Relaxed structures from a DFT study of CH3N(C)CHCH(O)N(CH)CH3 adsorbed on Co(0001)

They can include metastable forms and reference structures, such as a clean host or a free molecule. Learned potentials proposed many of the starting structures, and made any amorphous part.

A slab (C6Co64H9N2O, net moment 101.2 μB), relaxed in rev-vdW-DF2 with the first 32 atoms held:
82
Lattice="9.913 0 0 -4.9565 8.5849 0 0 0 25" pbc="T T F"
Co 0 1.431 6
Co 2.478 1.431 6
Co 4.957 1.431 6
Co 7.435 1.431 6
Co -1.239 3.577 6
Co 1.239 3.577 6
Co 3.717 3.577 6
Co 6.196 3.577 6
Co -2.478 5.723 6
Co 0 5.723 6
Co 2.478 5.723 6
Co 4.957 5.723 6
Co -3.717 7.87 6
Co -1.239 7.87 6
Co 1.239 7.87 6
Co 3.717 7.87 6
Co 1.239 0.715 8.001
Co 3.717 0.715 8.001
Co 6.196 0.715 8.001
Co 8.674 0.715 8.001
Co 0 2.862 8.001
Co 2.478 2.862 8.001
Co 4.957 2.862 8.001
Co 7.435 2.862 8.001
Co -1.239 5.008 8.001
Co 1.239 5.008 8.001
Co 3.717 5.008 8.001
Co 6.196 5.008 8.001
Co -2.478 7.154 8.001
Co 0 7.154 8.001
Co 2.478 7.154 8.001
Co 4.957 7.154 8.001
Co 0.005 1.43 10.027
Co 2.485 1.434 10.021
Co 4.969 1.426 10.036
Co -1.227 3.585 10.024
Co 1.246 3.582 10.03
Co 3.73 3.578 10.031
Co 6.211 3.58 10.03
Co -2.477 5.712 10.037
Co 0.013 5.728 10.027
Co 2.492 5.735 10.03
Co 4.974 5.72 10.038
Co -3.717 7.86 10.04
Co -1.236 7.863 10.022
Co 1.256 7.884 10.018
Co 3.723 7.872 10.04
Co 7.423 1.421 10.067
Co 3.688 5.002 11.947
Co 1.285 0.711 11.953
Co 3.687 0.675 11.951
Co 8.734 0.727 12.044
Co 4.894 2.81 11.993
Co 0.056 2.877 11.966
Co 2.472 2.862 11.958
Co 7.523 2.861 12.033
Co -1.205 5.048 11.96
Co 1.255 5.033 11.969
Co -2.481 7.132 11.971
Co 0.003 7.159 11.958
Co 2.443 7.163 12.032
Co 4.971 7.156 12.016
Co 6.112 0.687 12.061
Co 6.191 5.036 12.066
C 6.208 3.558 13.141
C 3.643 7.917 13.419
O 8.432 1.974 13.547
H 4.328 7.041 13.736
C 6.159 1.289 13.988
N 5.628 2.675 14.025
C 7.623 1.272 14.474
H 5.516 0.668 14.633
N 3.231 8.521 14.595
H 4.474 4.134 14.98
C 4.852 3.124 15.185
H 4.003 2.442 15.335
H 7.708 1.758 15.471
H 2.032 7.23 15.788
C 3.007 7.753 15.805
H 3.8 6.996 15.903
H 5.485 3.137 16.088
H 3.043 8.418 16.68

A slab (C6Co64H9N2O, net moment 101.3 μB), relaxed in rev-vdW-DF2 with the first 32 atoms held:
82
Lattice="9.913 0 0 -4.9565 8.5849 0 0 0 25" pbc="T T F"
Co 0 1.431 6
Co 2.478 1.431 6
Co 4.957 1.431 6
Co 7.435 1.431 6
Co -1.239 3.577 6
Co 1.239 3.577 6
Co 3.717 3.577 6
Co 6.196 3.577 6
Co -2.478 5.723 6
Co 0 5.723 6
Co 2.478 5.723 6
Co 4.957 5.723 6
Co -3.717 7.87 6
Co -1.239 7.87 6
Co 1.239 7.87 6
Co 3.717 7.87 6
Co 1.239 0.715 8.001
Co 3.717 0.715 8.001
Co 6.196 0.715 8.001
Co 8.674 0.715 8.001
Co 0 2.862 8.001
Co 2.478 2.862 8.001
Co 4.957 2.862 8.001
Co 7.435 2.862 8.001
Co -1.239 5.008 8.001
Co 1.239 5.008 8.001
Co 3.717 5.008 8.001
Co 6.196 5.008 8.001
Co -2.478 7.154 8.001
Co 0 7.154 8.001
Co 2.478 7.154 8.001
Co 4.957 7.154 8.001
Co -0.008 1.443 10.043
Co 2.474 1.429 10.029
Co 4.948 1.431 10.019
Co 7.449 1.441 10.043
Co 1.226 3.567 10.046
Co 3.717 3.576 10.025
Co 6.2 3.568 10.037
Co -2.476 5.72 10.026
Co 0.008 5.737 10.048
Co 2.471 5.712 10.029
Co 4.956 5.716 10.019
Co -3.708 7.87 10.018
Co -1.22 7.863 10.047
Co 1.238 7.871 10.004
Co 3.719 7.868 10.013
Co -1.226 3.576 10.069
Co 5.002 7.129 11.938
Co 8.711 0.614 11.993
Co 1.249 0.698 11.958
Co 3.669 0.705 11.957
Co 6.188 0.79 12.013
Co 2.459 2.858 11.966
Co 4.933 2.887 12.002
Co 1.237 4.974 11.968
Co 3.725 4.995 11.951
Co 6.204 5.039 11.957
Co -1.227 5.066 11.964
Co 2.53 7.112 11.974
Co -2.461 7.156 11.973
Co -0.012 2.813 12.109
Co 7.427 2.909 12.075
Co 0.013 7.156 12.106
C 1.3 7.97 13.174
C 6.048 2.068 13.419
H 4.971 2.474 13.681
O -1.249 2.753 13.671
C 8.366 0.306 13.943
N 2.322 7.892 14.083
H 4.295 8.461 14.438
C 8.112 1.727 14.509
N 6.688 2.008 14.641
H 1.511 6.243 15.078
C 2.279 7.009 15.248
H 6.668 3.998 15.395
H 3.258 6.525 15.377
H 8.571 1.832 15.51
C 6.316 2.985 15.665
H 5.222 3.003 15.763
H 2.032 7.589 16.153
H 6.754 2.691 16.628

A slab (C6Co64H9N2O, net moment 101.5 μB), relaxed in rev-vdW-DF2 with the first 32 atoms held:
82
Lattice="9.913 0 0 -4.9565 8.5849 0 0 0 25" pbc="T T F"
Co 0 1.431 6
Co 2.478 1.431 6
Co 4.957 1.431 6
Co 7.435 1.431 6
Co -1.239 3.577 6
Co 1.239 3.577 6
Co 3.717 3.577 6
Co 6.196 3.577 6
Co -2.478 5.723 6
Co 0 5.723 6
Co 2.478 5.723 6
Co 4.957 5.723 6
Co -3.717 7.87 6
Co -1.239 7.87 6
Co 1.239 7.87 6
Co 3.717 7.87 6
Co 1.239 0.715 8.001
Co 3.717 0.715 8.001
Co 6.196 0.715 8.001
Co 8.674 0.715 8.001
Co 0 2.862 8.001
Co 2.478 2.862 8.001
Co 4.957 2.862 8.001
Co 7.435 2.862 8.001
Co -1.239 5.008 8.001
Co 1.239 5.008 8.001
Co 3.717 5.008 8.001
Co 6.196 5.008 8.001
Co -2.478 7.154 8.001
Co 0 7.154 8.001
Co 2.478 7.154 8.001
Co 4.957 7.154 8.001
Co 0.007 1.418 10.047
Co 2.472 1.419 10.02
Co 4.986 1.419 10.022
Co 7.453 1.418 10.047
Co -1.229 3.574 10.02
Co 1.244 3.583 10.028
Co 3.72 3.563 10.028
Co 6.201 3.565 10.017
Co -2.469 5.717 10.017
Co 0.005 5.739 10.045
Co 2.483 5.728 10.025
Co 4.953 5.71 10.004
Co -3.734 7.874 10.042
Co -1.234 7.868 10.034
Co 1.238 7.856 10.081
Co 3.713 7.868 10.068
Co 6.199 4.957 11.935
Co 3.731 0.793 11.983
Co 6.22 0.756 12.001
Co 0.022 2.889 11.957
Co 2.467 2.86 11.962
Co 4.959 2.855 11.965
Co 7.445 2.894 11.951
Co -1.226 4.982 11.963
Co 1.23 5.045 11.975
Co 3.691 4.976 11.951
Co 4.944 7.047 11.957
Co -2.534 7.102 11.963
Co 1.263 0.73 12.051
Co 8.714 0.765 12.073
Co -0.03 7.14 12.118
Co 2.448 7.159 12.082
C -1.357 7.99 13.171
C 2.662 8.454 13.48
O 4.897 6.809 13.837
C 1.412 0.129 13.967
H 6.728 0.289 14.016
N -2.419 7.736 14.016
N 8.813 0.377 14.057
C 5.046 8.022 14.409
H 1.67 0.997 14.602
H 7.868 2.14 14.724
C 8.682 1.471 15.034
H -1.37 6.221 14.999
H -0.298 2.052 15.059
C -2.259 6.842 15.171
H -3.146 6.204 15.265
H 4.981 7.933 15.522
H 8.474 1.061 16.037
H -2.122 7.443 16.086

A slab (C6Co64H9N2O, net moment 101.2 μB), relaxed in rev-vdW-DF2 with the first 32 atoms held:
82
Lattice="9.913 0 0 -4.9565 8.5849 0 0 0 25" pbc="T T F"
Co 0 1.431 6
Co 2.478 1.431 6
Co 4.957 1.431 6
Co 7.435 1.431 6
Co -1.239 3.577 6
Co 1.239 3.577 6
Co 3.717 3.577 6
Co 6.196 3.577 6
Co -2.478 5.723 6
Co 0 5.723 6
Co 2.478 5.723 6
Co 4.957 5.723 6
Co -3.717 7.87 6
Co -1.239 7.87 6
Co 1.239 7.87 6
Co 3.717 7.87 6
Co 1.239 0.715 8.001
Co 3.717 0.715 8.001
Co 6.196 0.715 8.001
Co 8.674 0.715 8.001
Co 0 2.862 8.001
Co 2.478 2.862 8.001
Co 4.957 2.862 8.001
Co 7.435 2.862 8.001
Co -1.239 5.008 8.001
Co 1.239 5.008 8.001
Co 3.717 5.008 8.001
Co 6.196 5.008 8.001
Co -2.478 7.154 8.001
Co 0 7.154 8.001
Co 2.478 7.154 8.001
Co 4.957 7.154 8.001
Co 0.004 1.431 10.041
Co 2.471 1.445 10.02
Co 4.963 1.423 10.023
Co 7.444 1.422 10.04
Co -1.235 3.577 10.028
Co 3.714 3.571 10.036
Co 6.197 3.581 10.021
Co -2.476 5.727 10.032
Co -0.003 5.733 10.025
Co 2.471 5.725 10.028
Co 4.954 5.725 10.028
Co -3.722 7.878 10.03
Co -1.244 7.875 10.03
Co 1.246 7.859 10.038
Co 3.708 7.866 10.038
Co 1.26 3.566 10.066
Co 4.991 7.149 11.945
Co 1.282 0.725 12.033
Co 3.721 0.72 11.962
Co 6.206 0.695 11.971
Co 8.662 0.717 12.017
Co 4.991 2.822 11.953
Co -0.05 2.866 12.04
Co 7.393 2.858 11.952
Co -1.285 5.023 11.972
Co 1.159 5.004 12.029
Co 3.785 4.961 11.987
Co 6.209 5.008 11.958
Co -2.488 7.176 11.971
Co -0.029 7.197 11.961
Co 2.565 2.832 12.063
Co 2.489 7.183 12.065
C 2.47 5.704 13.137
C 0.084 1.477 13.426
O 0.24 4.126 13.544
H 9.326 0.596 13.744
C 2.512 3.437 13.99
N 3.044 4.821 14.026
C 1.046 3.427 14.474
N 0.481 2.092 14.6
H 3.151 2.816 14.639
H 4.203 6.278 14.978
C 3.828 5.268 15.181
H 4.678 4.586 15.324
H 0.962 3.917 15.469
H 1.683 0.829 15.819
C 0.699 1.334 15.818
H -0.082 0.564 15.907
H 3.2 5.276 16.089
H 0.638 2.002 16.689

A slab (C6Co64H9N2O, net moment 101.4 μB), relaxed in rev-vdW-DF2 with the first 32 atoms held:
82
Lattice="9.913 0 0 -4.9565 8.5849 0 0 0 25" pbc="T T F"
Co 0 1.431 6
Co 2.478 1.431 6
Co 4.957 1.431 6
Co 7.435 1.431 6
Co -1.239 3.577 6
Co 1.239 3.577 6
Co 3.717 3.577 6
Co 6.196 3.577 6
Co -2.478 5.723 6
Co 0 5.723 6
Co 2.478 5.723 6
Co 4.957 5.723 6
Co -3.717 7.87 6
Co -1.239 7.87 6
Co 1.239 7.87 6
Co 3.717 7.87 6
Co 1.239 0.715 8.001
Co 3.717 0.715 8.001
Co 6.196 0.715 8.001
Co 8.674 0.715 8.001
Co 0 2.862 8.001
Co 2.478 2.862 8.001
Co 4.957 2.862 8.001
Co 7.435 2.862 8.001
Co -1.239 5.008 8.001
Co 1.239 5.008 8.001
Co 3.717 5.008 8.001
Co 6.196 5.008 8.001
Co -2.478 7.154 8.001
Co 0 7.154 8.001
Co 2.478 7.154 8.001
Co 4.957 7.154 8.001
Co 0.006 1.426 10.026
Co 2.495 1.436 10.032
Co 4.97 1.422 10.044
Co 7.44 1.426 10.019
Co -1.23 3.584 10.044
Co 1.251 3.564 10.041
Co 3.719 3.579 10.043
Co 6.209 3.576 10.016
Co -2.467 5.725 10.035
Co -0.007 5.726 9.985
Co 4.962 5.729 10.017
Co -3.712 7.879 10.021
Co -1.234 7.879 10.04
Co 3.713 7.862 10.015
Co 2.472 5.73 10.056
Co 1.25 7.855 10.068
Co 4.999 2.874 11.946
Co 4.981 7.182 11.944
Co 1.242 0.731 11.967
Co 3.713 0.721 12.012
Co 8.664 0.708 11.96
Co -0.024 2.812 11.969
Co 7.429 2.842 11.965
Co -1.273 5.001 12.003
Co 1.208 4.969 12.017
Co 3.788 5.041 12.004
Co 6.216 5.004 11.952
Co -2.527 7.161 11.957
Co -0.041 7.186 12.012
Co 6.218 0.696 12.05
Co 2.492 2.852 12.077
Co 2.55 7.176 12.075
C 2.473 4.297 13.198
C 0.044 8.525 13.444
O 0.205 5.868 13.472
H 4.342 0.828 13.764
C 2.457 6.567 14.007
N 3.013 5.194 14.079
C 0.976 6.545 14.454
N 0.402 7.87 14.606
H 3.06 7.21 14.669
H 4.192 3.776 15.064
C 3.798 4.784 15.246
H 4.635 5.484 15.379
H 0.869 6.02 15.428
H 6.481 0.503 15.939
C 0.549 8.574 15.866
H 4.71 0.744 15.951
H 3.167 4.783 16.151
H 0.453 7.865 16.701
